Relaxed structures from a DFT study of an ordered monolayer of the carboxylic acid C13H26O2 (R-COOH → RCOO* + ½ H2, R = dodecyl) on bare TiN(100)

They can include metastable forms, forms that only their symmetry keeps from distorting, and reference structures, such as a clean host or a free molecule. Many lattices were held, and may come from another functional. Learned potentials proposed many of the starting structures, and made any amorphous part.

A slab (26 C, 50 H, 20 N, 4 O and 20 Ti atoms), relaxed in rev-vdW-DF2 with the first 20 atoms held:
120
Lattice="0 10.77 0 -4.1423 -0.8285 0 0 0 42" pbc="T T F"
Ti -2.071 -0.414 1
N 0 0 1
N -2.485 1.657 1
Ti -0.414 2.071 1
Ti -2.9 3.728 1
N -0.828 4.142 1
N -3.314 5.799 1
Ti -1.243 6.213 1
Ti -3.728 7.87 1
N -1.657 8.285 1
N -2.071 -0.414 3.112
Ti 0 0 3.112
Ti -2.485 1.657 3.112
N -0.414 2.071 3.112
N -2.9 3.728 3.112
Ti -0.828 4.142 3.112
Ti -3.314 5.799 3.112
N -1.243 6.214 3.112
N -3.728 7.87 3.112
Ti -1.657 8.285 3.112
Ti -2.069 -0.396 5.222
Ti -0.424 2.073 5.234
Ti -2.907 3.724 5.234
Ti -1.234 6.197 5.223
Ti -3.722 7.871 5.235
N -1.651 8.286 5.238
N -4.139 -0.826 5.255
N -2.493 1.66 5.26
N -0.835 4.138 5.26
N -3.309 5.798 5.258
Ti -1.643 8.287 7.23
N -0.446 2.077 7.312
N -2.927 3.712 7.315
N -1.224 6.239 7.304
N -2.043 10.341 7.302
Ti -2.504 1.649 7.373
Ti -0.85 4.144 7.372
Ti -3.303 5.804 7.373
N -3.714 7.873 7.367
Ti -4.133 9.942 7.366
O -3.878 -0.594 9.411
O -2.675 1.333 9.409
O -1.138 4.355 9.402
O -2.983 5.675 9.427
C -3.211 0.333 9.993
C -2.024 5.05 10.001
H -1.288 9.662 11.248
C -3.009 0.198 11.482
C -1.905 5.186 11.505
H -2.802 8.809 11.611
H -0.144 3.956 11.671
H -1.394 6.155 11.68
H -2.483 1.098 11.838
H -2.919 5.293 11.927
C -2.21 9.709 11.859
H -4 0.168 11.968
H -1.651 3.096 11.963
C -1.127 4.05 12.164
H -0.234 8.291 13.221
C -1.853 9.733 13.345
H -1.229 -0.143 13.547
C -0.941 4.236 13.67
H -3.352 2.123 13.784
H -1.775 7.609 13.77
H -0.395 5.181 13.86
C -1.117 8.495 13.86
H -2.776 9.876 13.941
H -0.738 2.133 14.128
H -1.928 4.348 14.164
C -0.179 3.073 14.306
H -3.298 6.282 15.292
C -0.671 8.662 15.315
H -4.114 8.69 15.381
H -2.339 1.084 15.824
C -4.057 2.398 15.802
H -0.727 6.583 15.916
C -0.009 7.427 15.925
H -1.548 8.944 15.931
H -3.487 3.331 15.981
H -3.864 0.282 16.222
H -0.876 3.345 16.342
C -3.285 1.214 16.386
H -2.215 5.221 17.379
C -3.662 6.834 17.356
H -2.92 7.656 17.356
H -1.24 0.056 17.886
C -2.969 1.36 17.874
H -2.394 2.293 18.035
H -3.798 4.784 18.037
C -3.046 5.596 18.01
H -0.366 8.019 17.975
H -2.758 10.015 18.295
H -3.914 1.484 18.44
C -2.185 0.18 18.451
C -2.528 5.854 19.426
H -1.765 6.657 19.395
H -1.112 4.217 19.46
C -1.869 0.344 19.938
H -0.124 9.832 19.975
H -1.308 1.286 20.088
H -2.696 3.815 20.133
C -1.931 4.614 20.093
H -3.355 6.246 20.05
H -1.633 9.008 20.389
H -2.817 0.463 20.5
C -1.073 9.953 20.535
H -4.122 2.387 21.534
C -1.395 4.876 21.501
H -0.632 5.676 21.453
C -0.762 10.136 22.021
H -2.212 5.271 22.135
H -3.159 7.998 22.083
H -0.198 0.307 22.16
C -0.794 3.63 22.153
H -1.553 2.839 22.272
H -0.539 8.026 22.535
C -4.115 8.141 22.615
H -1.71 10.266 22.577
H -0.377 3.851 23.148
H -3.884 8.304 23.679

A slab (26 C, 50 H, 20 N, 4 O and 20 Ti atoms), relaxed in rev-vdW-DF2 with the first 20 atoms held:
120
Lattice="5.7992 3.3138 0 -3.3138 5.7992 0 0 0 42" pbc="T T F"
N 0 0 1
Ti -0.414 2.071 1
N 1.657 2.485 1
Ti 3.728 2.9 1
N -0.828 4.142 1
Ti 1.243 4.556 1
N 3.314 4.971 1
Ti -1.243 6.213 1
N 0.828 6.628 1
Ti 2.9 7.042 1
Ti 0 0 3.112
N -0.414 2.071 3.112
Ti 1.657 2.485 3.112
N 3.728 2.9 3.112
Ti -0.828 4.142 3.112
N 1.243 4.557 3.112
Ti 3.314 4.971 3.112
N -1.243 6.213 3.112
Ti 0.828 6.628 3.112
N 2.9 7.042 3.112
N 0 -0.001 5.239
Ti -0.406 2.097 5.227
Ti 3.702 2.908 5.227
Ti 1.245 4.557 5.244
Ti -1.218 6.205 5.227
Ti 2.891 7.016 5.227
N 1.655 2.482 5.26
N -0.831 4.144 5.259
N 3.317 4.97 5.265
N 0.83 6.631 5.263
Ti 2.484 9.11 7.214
N -0.389 2.055 7.308
N 3.742 2.924 7.306
N -1.259 6.188 7.317
N 2.875 7.056 7.315
Ti 1.669 2.48 7.38
Ti -0.834 4.133 7.376
N 1.244 4.56 7.381
Ti 3.315 4.99 7.391
Ti 0.813 6.625 7.385
O 1.939 2.271 9.419
O -1.026 3.851 9.405
O 3.634 5.204 9.445
O 0.587 6.928 9.428
C 2.976 1.795 10.003
C -1.472 2.813 9.999
H 0.575 3.971 11.365
H 1.85 8.51 11.352
H -0.542 1.679 11.506
C 3.104 2.074 11.482
C -1.104 2.631 11.456
H 2.612 3.044 11.663
C -0.27 3.765 12.045
H 3.765 5.773 12.03
H 1.649 6.871 11.977
H -0.813 7.112 12.018
C 1.221 7.888 12.017
H -0.871 4.692 12.069
H 1.977 4.727 13.334
H -2.516 5.902 13.328
H 0.812 2.49 13.418
C 4.583 2.643 13.441
C 0.244 3.441 13.446
H 4.087 3.633 13.46
C 1.133 4.537 14.028
H 3.173 7.598 14.035
C 2.678 8.587 14.011
H -0.608 3.261 14.132
H 0.563 5.484 14.077
H 0.67 7.793 14.111
H 3.42 5.487 15.307
H -1.106 6.704 15.306
H -0.302 1.073 15.38
H 2.256 3.256 15.362
C 1.684 4.203 15.413
C -3.106 5.889 15.409
H -1.192 5.087 16.019
C 2.571 5.3 15.995
C -1.704 6.067 15.988
H 1.999 6.247 16.039
H 0.84 4.011 16.106
H 2.095 8.57 16.094
H -0.969 2.966 17.303
H 3.695 4.032 17.34
H 0.301 7.494 17.303
H 1.101 1.868 17.352
C 3.111 4.971 17.385
C -1.704 6.685 17.385
H 0.201 5.877 18.015
C 3.977 6.079 17.98
C -0.307 6.86 17.978
H 3.392 7.017 18.023
H 2.261 4.77 18.067
H -2.309 6.05 18.063
H -0.695 1.503 19.328
H 2.493 2.665 19.334
H 0.403 3.775 19.331
H 1.693 8.264 19.333
C -1.294 2.433 19.375
C -0.323 7.476 19.376
C -0.455 3.547 19.996
H -1.057 4.474 20.044
H 3.649 5.524 20.042
H 1.561 6.647 20.038
H -0.946 6.848 20.041
C 1.064 7.635 19.995
H 0.706 2.306 21.329
H 3.893 3.457 21.337
C 0.067 3.205 21.392
H 1.71 4.638 21.406
H -2.699 5.637 21.408
C 1.035 8.251 21.394
H -0.785 2.928 22.04
C 0.85 4.35 22.033
H 0.368 7.651 22.041
C 2.419 8.348 22.033
H 2.872 7.349 22.149
H 0.214 5.243 22.155
H 1.239 4.074 23.026
H 2.379 8.818 23.028

A slab (26 C, 50 H, 20 N, 4 O and 20 Ti atoms), relaxed in rev-vdW-DF2 with the first 20 atoms held:
120
Lattice="0 10.77 0 -4.1423 -0.8285 0 0 0 42" pbc="T T F"
Ti -2.071 -0.414 1
N 0 0 1
N -2.485 1.657 1
Ti -0.414 2.071 1
Ti -2.9 3.728 1
N -0.828 4.142 1
N -3.314 5.799 1
Ti -1.243 6.213 1
Ti -3.728 7.87 1
N -1.657 8.285 1
N -2.071 -0.414 3.112
Ti 0 0 3.112
Ti -2.485 1.657 3.112
N -0.414 2.071 3.112
N -2.9 3.728 3.112
Ti -0.828 4.142 3.112
Ti -3.314 5.799 3.112
N -1.243 6.214 3.112
N -3.728 7.87 3.112
Ti -1.657 8.285 3.112
Ti -2.072 -0.413 5.234
N 0 0.001 5.238
Ti -0.412 2.091 5.222
Ti -2.902 3.731 5.235
Ti -1.24 6.209 5.235
Ti -3.73 7.85 5.22
N -2.481 1.661 5.258
N -0.829 4.146 5.261
N -3.313 5.795 5.263
N -1.661 8.282 5.253
Ti 0 0.001 7.228
N -0.384 2.056 7.301
N -2.917 3.737 7.319
N -1.228 6.205 7.318
N -3.759 7.886 7.296
N -2.071 -0.413 7.364
Ti -2.473 1.658 7.372
Ti -0.831 4.137 7.374
Ti -3.314 5.805 7.381
Ti -1.668 8.285 7.36
O -2.193 1.885 9.432
O -0.993 3.809 9.397
O -3.164 6.149 9.424
O -1.943 8.062 9.394
C -1.509 2.808 9.996
C -2.627 7.16 9.99
H -0.244 2.176 11.549
C -1.229 2.682 11.48
C -2.801 7.307 11.485
H -0.539 4.714 11.597
H -3.649 9.303 11.561
H -1.883 9.257 11.601
H -3.726 6.781 11.776
H -1.971 2.001 11.93
H -1.966 6.75 11.951
C -2.787 8.752 11.985
C -1.174 4.033 12.193
H -2.188 4.475 12.188
C -2.811 8.819 13.511
H -1.801 -0.044 13.616
H -3.771 2.706 13.626
C -0.65 3.965 13.627
H -0.025 6.033 13.663
H -3.563 0.07 13.766
H -1.976 8.207 13.907
H -3.739 8.349 13.895
C -2.685 -0.535 14.07
H -1.273 3.275 14.23
C -0.621 5.342 14.293
H -1.648 5.757 14.312
C -2.542 10.257 15.592
H -1.488 1.373 15.661
H -3.171 4.098 15.701
C -0.053 5.348 15.711
H -3.55 6.587 15.7
H -1.68 9.62 15.878
H -3.228 1.51 15.955
H -3.433 9.787 16.055
C -2.341 0.885 16.174
C -0.019 6.744 16.336
H -1.042 7.171 16.332
H -0.655 4.674 16.352
C -2.078 0.876 17.679
H -1.052 2.78 17.715
H -2.598 5.487 17.771
C -3.612 5.933 17.762
H -2.906 7.98 17.762
H -1.185 0.25 17.886
H -2.773 2.879 18.114
H -2.922 0.381 18.199
C -1.863 2.268 18.271
H -0.421 8.616 18.35
H -0.095 6.105 18.401
C -3.554 7.33 18.382
C -1.515 2.245 19.759
H -0.565 4.19 19.789
C -3.044 7.328 19.823
H -2.273 9.351 19.85
H -0.588 1.656 19.907
H -2.046 6.849 19.857
H -2.272 4.212 20.249
H -2.309 1.706 20.311
C -1.333 3.636 20.366
H -3.707 6.69 20.441
C -2.959 8.72 20.449
H -3.951 9.21 20.391
C -0.931 3.613 21.841
H -4.123 2.228 21.948
H -0.023 5.595 21.885
C -2.487 8.704 21.904
H -1.674 -0.042 21.959
H -1.502 8.203 21.96
H -1.685 3.042 22.415
C -0.779 5.011 22.438
H -1.728 5.569 22.389
H -3.365 -0.158 22.497
H -3.179 8.082 22.503
C -2.388 10.101 22.517
H -0.465 4.974 23.494
H -2.052 10.063 23.565

A slab (13 C, 25 H, 12 N, 2 O and 12 Ti atoms), relaxed in rev-vdW-DF2 with the first 12 atoms held:
64
Lattice="-3.3138 5.7992 0 -4.1423 -0.8285 0 0 0 42" pbc="T T F"
Ti -2.071 -0.414 1
N 0 0 1
Ti -4.557 1.243 1
N -2.485 1.657 1
N -4.971 3.314 1
Ti -2.9 3.728 1
N -2.071 -0.414 3.112
Ti 0 0 3.112
N -4.557 1.243 3.112
Ti -2.485 1.657 3.112
Ti -4.971 3.314 3.112
N -2.9 3.728 3.112
Ti -4.554 1.242 5.248
N -2.485 1.658 5.248
Ti -2.9 3.75 5.23
Ti -5.386 5.365 5.231
N -0.004 0.005 5.262
N -4.967 3.309 5.258
Ti -2.486 1.656 7.244
N -2.095 -0.4 7.32
N -2.874 3.717 7.313
Ti -0.012 0 7.382
N -4.557 1.242 7.386
Ti -4.964 3.32 7.372
O -4.699 3.56 9.414
O -3.495 5.485 9.435
C -3.995 4.454 10.001
H -2.002 2.924 11.039
H -3.54 2.064 11.256
C -3.69 4.216 11.461
C -2.926 2.895 11.649
H -3.106 5.067 11.846
H -4.644 4.173 12.018
H -0.894 1.336 12.725
H -2.428 0.489 12.957
C -2.575 2.641 13.113
C -1.818 1.333 13.336
H -6.109 2.654 13.5
H -3.502 2.636 13.72
H -7.242 4.746 14.453
H -4.638 4.735 14.689
C -1.466 1.093 14.804
C -4.029 5.586 15.055
H -4.999 1.112 15.176
H -2.395 1.102 15.409
H -6.157 3.199 16.174
H -3.556 3.204 16.445
C -3.681 5.364 16.526
C -2.936 4.056 16.79
H -3.896 -0.414 16.887
H -4.61 5.385 17.13
H -5.065 1.667 17.907
H -2.466 1.693 18.212
C -2.569 3.855 18.26
C -1.834 2.544 18.535
H -6.082 3.874 18.597
H -3.488 3.896 18.877
H -3.931 0.159 19.656
H -1.332 0.182 20.006
C -1.447 2.362 20.003
C -0.705 1.052 20.265
H -4.96 2.387 20.317
H -2.358 2.409 20.628
H -4.555 0.122 21.323

A slab (13 C, 25 H, 12 N, 2 O and 12 Ti atoms), relaxed in rev-vdW-DF2 with the first 12 atoms held:
64
Lattice="-3.3138 5.7992 0 -4.1423 -0.8285 0 0 0 42" pbc="T T F"
Ti -2.071 -0.414 1
N 0 0 1
Ti -4.557 1.243 1
N -2.485 1.657 1
N -4.971 3.314 1
Ti -2.9 3.728 1
N -2.071 -0.414 3.112
Ti 0 0 3.112
N -4.557 1.243 3.112
Ti -2.485 1.657 3.112
Ti -4.971 3.314 3.112
N -2.9 3.728 3.112
Ti -2.078 -0.396 5.231
Ti -4.547 1.223 5.229
N -4.972 3.313 5.247
Ti -2.901 3.73 5.246
N -2.483 1.663 5.257
N -3.316 5.793 5.265
Ti -4.973 3.316 7.243
N -4.538 1.263 7.311
N -5.401 5.363 7.321
Ti -2.479 1.651 7.369
N -2.902 3.73 7.384
Ti -3.324 5.794 7.388
O -0.272 0.251 9.445
O -2.127 1.553 9.406
C -1.101 1.059 9.988
H -5.036 2.799 10.966
C -4.983 0.682 11.411
H -2.45 2.951 11.44
H -3.898 0.61 11.594
C -5.514 2.093 11.675
H -1.323 0.786 12.096
H -5.5 4.669 12.617
C -5.284 2.578 13.104
H -2.856 4.72 13.127
H -4.199 2.62 13.323
C -5.914 3.948 13.349
H -1.565 2.675 13.821
H -2.662 0.772 14.279
H -4.145 -0.042 14.783
C -5.712 4.479 14.766
C -3.062 0.035 15.004
H -4.628 4.555 14.984
H -6.111 3.745 15.495
H -3.124 2.66 15.954
C -2.867 0.563 16.423
H -4.612 1.845 16.441
H -1.784 0.638 16.644
C -3.53 1.918 16.668
H -3.268 -0.175 17.146
H -3.578 4.537 17.664
C -3.343 2.429 18.096
H -5.078 3.725 18.119
H -2.26 2.496 18.323
C -3.998 3.783 18.359
H -3.75 1.684 18.808
H -0.74 0.595 19.384
C -3.822 4.266 19.799
H -2.242 -0.21 19.879
H -2.742 4.313 20.034
C -1.155 -0.174 20.057
H -4.248 3.511 20.487
H -0.995 0.167 21.093

A slab (13 C, 25 H, 12 N, 2 O and 12 Ti atoms), relaxed in rev-vdW-DF2 with the first 12 atoms held:
64
Lattice="-3.3138 5.7992 0 -4.1423 -0.8285 0 0 0 42" pbc="T T F"
Ti -2.071 -0.414 1
N 0 0 1
Ti -4.557 1.243 1
N -2.485 1.657 1
N -4.971 3.314 1
Ti -2.9 3.728 1
N -2.071 -0.414 3.112
Ti 0 0 3.112
N -4.557 1.243 3.112
Ti -2.485 1.657 3.112
Ti -4.971 3.314 3.112
N -2.9 3.728 3.112
Ti -4.556 1.244 5.247
N -2.484 1.657 5.247
Ti -2.9 3.749 5.231
Ti -5.385 5.363 5.23
N -0.004 0.005 5.258
N -4.966 3.309 5.262
Ti -2.484 1.659 7.243
N -2.096 -0.402 7.314
N -2.875 3.714 7.32
N -4.555 1.244 7.385
Ti -4.958 3.314 7.383
Ti -3.32 5.794 7.372
O -4.792 3.632 9.439
O -3.583 5.553 9.411
C -4.292 4.665 10
H -2.843 0.568 11.129
H -1.212 1.256 11.246
C -4.584 4.908 11.463
C -1.887 0.498 11.684
H -5.247 4.109 11.833
H -3.628 4.843 12.017
H -3.441 2.501 12.929
H -1.72 2.909 12.944
C -2.108 0.806 13.164
C -2.481 2.263 13.426
H -2.884 0.136 13.583
H -1.176 0.579 13.721
H -5.892 3.763 14.675
H -3.517 4.547 14.743
C -2.557 2.608 14.914
C -2.604 4.11 15.191
H -3.431 2.11 15.376
H -1.666 2.186 15.422
H -2.403 -0.261 16.388
H -4.161 -0.156 16.547
C -6.684 3.629 16.678
C -6.579 5.129 16.949
H -5.806 3.121 17.126
H -3.428 4.043 17.198
H -2.078 1.543 18.119
H -3.824 1.707 18.34
C -3.103 -0.335 18.431
C -2.933 1.157 18.708
H -5.537 4.921 18.829
H -3.975 -0.719 18.996
H -5.808 2.54 19.881
H -3.414 3.544 20.143
C -2.711 1.479 20.186
H -1.825 0.922 20.544
C -2.523 2.971 20.45
H -3.567 1.1 20.775
H -2.342 3.179 21.517

A slab (26 C, 50 H, 28 N, 4 O and 28 Ti atoms), relaxed in rev-vdW-DF2 with the first 28 atoms held:
136
Lattice="-5.7992 7.4561 0 -5.7992 -3.3138 0 0 0 42" pbc="T T F"
Ti -6.214 -1.243 1
N -4.142 -0.829 1
Ti -2.071 -0.414 1
N 0 0 1
N -6.628 0.828 1
Ti -4.557 1.243 1
N -2.485 1.657 1
N -9.113 2.485 1
Ti -7.042 2.9 1
N -4.971 3.314 1
Ti -2.9 3.728 1
Ti -9.527 4.556 1
N -7.456 4.971 1
Ti -5.385 5.385 1
N -6.214 -1.243 3.112
Ti -4.142 -0.829 3.112
N -2.071 -0.414 3.112
Ti 0 0 3.112
Ti -6.628 0.828 3.112
N -4.557 1.243 3.112
Ti -2.485 1.657 3.112
Ti -9.113 2.485 3.112
N -7.042 2.9 3.112
Ti -4.971 3.314 3.112
N -2.9 3.728 3.112
N -9.527 4.557 3.112
Ti -7.456 4.971 3.112
N -5.385 5.385 3.112
Ti -6.203 -1.236 5.234
Ti -2.093 -0.406 5.219
N -0.003 -0.002 5.243
N -6.629 0.829 5.249
Ti -4.54 1.248 5.226
Ti -7.048 2.895 5.232
Ti -2.92 3.721 5.226
Ti -9.526 4.555 5.232
N -7.453 4.973 5.243
Ti -5.365 5.376 5.224
N -4.145 -0.827 5.265
N -2.479 1.661 5.252
N -9.111 2.485 5.265
N -4.978 3.31 5.256
Ti -5.791 -3.301 7.233
Ti -6.624 0.83 7.24
Ti -7.465 4.959 7.231
N -2.043 -0.429 7.297
N -8.683 0.399 7.312
N -4.576 1.253 7.32
N -5.413 5.403 7.319
N -6.204 -1.237 7.377
Ti -4.134 -0.816 7.387
Ti -2.492 1.659 7.358
Ti -9.128 2.473 7.389
N -7.048 2.897 7.375
Ti -4.983 3.321 7.372
N -9.529 4.553 7.384
O -2.565 1.343 9.393
O -9.27 2.095 9.448
O -4.778 3.554 9.414
O -3.758 -0.586 9.458
C -2.94 0.259 9.96
C -3.984 4.37 9.996
H -6.155 6.922 10.395
H -7.391 0.128 10.814
H -6.31 -2.165 10.927
C -0.755 0.109 11.207
C -2.284 -0.05 11.287
H -7.494 1.807 11.374
C -3.578 4.053 11.417
H -2.563 -1.069 11.594
C -7.852 0.782 11.579
H -3.978 3.058 11.671
H -9.666 3.765 11.687
H -2.681 0.653 12.042
H -4.047 4.787 12.096
H -4.262 -2.142 12.434
H -5.359 -0.063 12.377
C -5.869 7.194 12.523
C -10.177 4.221 12.557
H -6.008 6.113 12.718
C -7.402 0.333 12.968
H -7.693 -0.724 13.129
H -5.619 1.548 13.057
H -7.487 3.654 13.069
C -5.896 0.482 13.178
H -0.578 0.263 13.356
H -7.939 0.917 13.74
H -7.871 5.197 13.847
C -9.504 3.777 13.858
C -8.011 4.103 13.937
H -3.359 -0.28 13.979
H -9.642 2.685 13.989
C -5.423 -0.012 14.546
H -5.331 3.514 14.488
H -5.652 -1.092 14.646
H -3.713 1.301 14.687
H -10.024 4.247 14.716
C -3.932 0.218 14.783
C -7.363 3.619 15.236
H -6.005 0.498 15.338
H -7.503 2.524 15.328
H -5.73 5.042 15.285
C -5.873 3.946 15.353
H -1.363 -0.469 15.487
H -3.206 3.316 15.944
C -3.415 -0.281 16.132
H -7.9 4.065 16.096
H -3.6 -1.37 16.218
H -1.745 1.089 16.225
C -1.923 0 16.319
H -9.409 1.532 16.732
H -5.394 2.336 16.716
C -5.249 3.432 16.652
C -3.761 3.751 16.799
H -10.908 3.505 16.937
H -3.99 0.192 16.953
H -6.894 -0.244 17.421
H -5.801 3.86 17.513
C -1.348 -0.494 17.645
H -5.493 -2.416 17.726
H -7.314 5.871 17.733
C -5.655 7.261 17.794
C -3.16 3.234 18.108
C -7.466 0.215 18.244
H -7.27 1.3 18.218
H -3.331 2.144 18.178
H -8.787 3.328 18.378
H -1.902 -0.032 18.486
H -3.707 3.683 18.958
C -10.845 3.427 19.096
H -7.058 -0.175 19.191
C -9.357 3.753 19.222
H -9.19 4.843 19.216
H -5.195 5.647 19.155
H -5.596 7.17 19.954
H -8.925 3.351 20.152

A slab (26 C, 50 H, 28 N, 4 O and 28 Ti atoms), relaxed in rev-vdW-DF2 with the first 28 atoms held:
136
Lattice="-5.7992 7.4561 0 -5.7992 -3.3138 0 0 0 42" pbc="T T F"
Ti -6.214 -1.243 1
N -4.142 -0.829 1
Ti -2.071 -0.414 1
N 0 0 1
N -6.628 0.828 1
Ti -4.557 1.243 1
N -2.485 1.657 1
N -9.113 2.485 1
Ti -7.042 2.9 1
N -4.971 3.314 1
Ti -2.9 3.728 1
Ti -9.527 4.556 1
N -7.456 4.971 1
Ti -5.385 5.385 1
N -6.214 -1.243 3.112
Ti -4.142 -0.829 3.112
N -2.071 -0.414 3.112
Ti 0 0 3.112
Ti -6.628 0.828 3.112
N -4.557 1.243 3.112
Ti -2.485 1.657 3.112
Ti -9.113 2.485 3.112
N -7.042 2.9 3.112
Ti -4.971 3.314 3.112
N -2.9 3.728 3.112
N -9.527 4.557 3.112
Ti -7.456 4.971 3.112
N -5.385 5.385 3.112
Ti -6.204 -1.237 5.234
Ti -2.092 -0.405 5.219
N -0.003 -0.002 5.243
N -6.629 0.828 5.249
Ti -4.54 1.249 5.226
Ti -7.048 2.895 5.232
Ti -2.919 3.722 5.226
Ti -9.527 4.554 5.232
N -7.453 4.973 5.243
Ti -5.365 5.376 5.224
N -4.144 -0.828 5.266
N -2.479 1.661 5.252
N -9.111 2.484 5.264
N -4.978 3.31 5.256
Ti -5.79 -3.302 7.233
Ti -6.624 0.828 7.24
Ti -7.465 4.959 7.231
N -2.043 -0.43 7.298
N -8.683 0.399 7.313
N -4.577 1.252 7.32
N -5.413 5.403 7.318
N -6.204 -1.237 7.377
Ti -4.134 -0.816 7.389
Ti -2.492 1.66 7.357
Ti -9.128 2.472 7.39
N -7.048 2.897 7.374
Ti -4.984 3.321 7.371
N -9.528 4.553 7.384
O -2.569 1.346 9.391
O -9.275 2.093 9.449
O -4.786 3.556 9.412
O -3.754 -0.587 9.461
C -2.937 0.261 9.959
C -3.992 4.371 9.996
H -6.147 6.931 10.381
H -7.397 0.154 10.817
H -6.305 -2.154 10.908
C -0.745 0.121 11.193
C -2.272 -0.044 11.282
H -7.518 1.825 11.395
C -3.591 4.052 11.418
H -2.545 -1.063 11.593
C -7.866 0.794 11.588
H -3.984 3.053 11.666
H -9.65 3.795 11.663
H -2.666 0.66 12.038
H -4.071 4.78 12.098
H -4.253 -2.113 12.411
H -5.364 -0.013 12.375
C -10.16 4.25 12.534
C -5.85 7.214 12.506
H -5.982 6.133 12.706
C -7.413 0.334 12.972
H -7.462 3.733 13.04
H -7.687 -0.73 13.119
H -5.656 1.582 13.083
C -5.911 0.508 13.186
H -0.558 0.283 13.34
H -7.962 0.9 13.751
C -9.479 3.809 13.832
H -7.871 5.257 13.843
C -7.993 4.159 13.916
H -3.354 -0.189 13.967
H -9.601 2.716 13.958
C -5.424 0.002 14.544
H -5.301 3.629 14.46
H -5.619 -1.086 14.626
H -3.758 1.367 14.703
H -10.006 4.267 14.693
C -3.941 0.276 14.781
C -7.336 3.663 15.205
H -6.02 0.481 15.345
H -7.451 2.564 15.275
C -5.856 4.024 15.335
H -5.74 5.124 15.298
H -1.349 -0.335 15.454
H -3.171 3.453 15.932
C -3.401 -0.228 16.118
H -7.885 4.079 16.073
H -3.551 -1.323 16.188
H -1.776 1.194 16.228
C -1.919 0.098 16.3
H -5.336 2.387 16.65
C -5.225 3.488 16.621
H -9.429 1.635 16.756
C -3.748 3.848 16.792
H -3.985 0.213 16.949
H -10.879 3.687 16.89
H -6.869 -0.078 17.427
H -5.795 3.87 17.491
C -1.319 -0.407 17.611
H -5.512 -2.275 17.732
H -7.247 5.951 17.672
C -11.436 4.082 17.763
H -3.282 2.217 18.129
C -3.146 3.314 18.093
C -7.464 0.34 18.256
H -7.304 1.431 18.262
H -8.748 3.526 18.327
H -1.885 0.015 18.465
H -3.717 3.719 18.949
C -10.807 3.536 19.045
H -5.123 5.75 19.064
H -7.054 -0.064 19.196
C -9.33 3.902 19.185
H -9.194 4.996 19.22
H -11.37 3.916 19.917
H -8.889 3.477 20.1

A slab (26 C, 50 H, 28 N, 4 O and 28 Ti atoms), relaxed in rev-vdW-DF2 with the first 28 atoms held:
136
Lattice="-5.7992 7.4561 0 -5.7992 -3.3138 0 0 0 42" pbc="T T F"
Ti -6.214 -1.243 1
N -4.142 -0.829 1
Ti -2.071 -0.414 1
N 0 0 1
N -6.628 0.828 1
Ti -4.557 1.243 1
N -2.485 1.657 1
N -9.113 2.485 1
Ti -7.042 2.9 1
N -4.971 3.314 1
Ti -2.9 3.728 1
Ti -9.527 4.556 1
N -7.456 4.971 1
Ti -5.385 5.385 1
N -6.214 -1.243 3.112
Ti -4.142 -0.829 3.112
N -2.071 -0.414 3.112
Ti 0 0 3.112
Ti -6.628 0.828 3.112
N -4.557 1.243 3.112
Ti -2.485 1.657 3.112
Ti -9.113 2.485 3.112
N -7.042 2.9 3.112
Ti -4.971 3.314 3.112
N -2.9 3.728 3.112
N -9.527 4.557 3.112
Ti -7.456 4.971 3.112
N -5.385 5.385 3.112
Ti -6.188 -1.235 5.228
Ti -2.096 -0.439 5.218
N -6.632 0.834 5.246
Ti -4.557 1.249 5.225
N -2.478 1.66 5.238
Ti -7.04 2.918 5.244
Ti -2.918 3.746 5.217
Ti -9.51 4.548 5.227
Ti -5.389 5.369 5.232
N -5.801 7.451 5.241
N -4.143 -0.83 5.256
N -9.114 2.488 5.265
N -4.974 3.312 5.264
N -7.455 4.971 5.265
Ti -0.005 0.007 7.225
Ti -6.61 0.83 7.239
Ti -2.485 1.661 7.219
N -2.057 -0.385 7.31
N -8.67 0.399 7.297
N -9.547 4.534 7.322
N -5.411 5.402 7.324
N -6.219 -1.242 7.389
Ti -4.137 -0.831 7.374
N -4.548 1.243 7.362
Ti -9.123 2.476 7.381
N -7.04 2.894 7.384
Ti -4.981 3.327 7.386
Ti -7.472 4.973 7.388
O -3.85 -1.001 9.408
O -9.227 2.107 9.432
O -4.634 3.501 9.432
O -7.74 5.224 9.451
C -3.781 4.303 9.946
C -2.898 -1.61 10.016
H -6.876 0.776 10.403
H -3.113 2.757 11.237
C -3.079 3.859 11.212
C -7.443 1.064 11.312
H -7.449 2.168 11.315
C -2.985 -1.573 11.524
H -5.791 6.094 11.474
H -3.93 -2.096 11.769
H -3.157 -0.521 11.806
H -4.739 1.014 11.828
H -7.379 4.291 11.91
H -3.669 4.201 12.081
C -7.633 5.285 12.319
C -6.358 6.13 12.423
H -6.607 -0.573 12.455
C -6.716 0.526 12.542
H -0.822 -0.263 12.595
C -5.341 1.155 12.747
H -5.454 2.251 12.864
H -9.35 2.962 12.903
H -2.622 1.144 13.278
H -8.006 5.117 13.344
H -7.335 0.698 13.444
H -5.315 4.541 13.449
C -5.505 5.624 13.589
H -4.482 -0.51 13.828
C -9.973 3.022 13.816
C -4.602 0.584 13.956
H -10.154 4.101 13.989
C -3.233 1.216 14.198
H -3.355 2.301 14.388
H -7.223 2.994 14.371
H -6.105 5.692 14.517
H -6.286 -2.177 14.702
H -9.069 1.345 14.837
H -5.226 0.709 14.862
C -9.213 2.431 15.006
H -2.342 -0.504 15.159
C -7.857 3.078 15.275
C -2.472 0.579 15.359
H -7.994 4.164 15.447
C -1.106 1.211 15.617
H -7.032 -1.018 15.804
H -5.133 3.009 15.78
H -9.843 2.508 15.912
H -4.171 -2.139 16.169
H -3.086 0.641 16.279
H -6.983 1.388 16.309
C -7.112 2.477 16.466
H -6.013 6.957 16.597
C -5.746 3.12 16.696
C -6.158 -2.732 16.792
H -5.874 4.211 16.841
C -4.805 -2.083 17.075
H -3.02 3.047 17.148
H -4.952 -1.002 17.272
H -7.726 2.579 17.381
H -7.856 5.325 17.624
H -0.989 0.643 17.7
H -4.869 1.448 17.752
C -4.984 2.542 17.886
C -3.607 3.178 18.076
H -9.731 3.659 18.057
H -3.73 4.27 18.203
C -9.862 4.74 18.253
C -8.502 5.385 18.516
H -2.814 -1.003 18.767
H -5.584 2.674 18.808
H -4.693 -2.646 19.159
H -2.692 1.519 19.158
H -7.628 -0.25 19.346
C -2.829 2.608 19.261
H -7.969 4.898 19.349
H -3.363 2.785 20.209
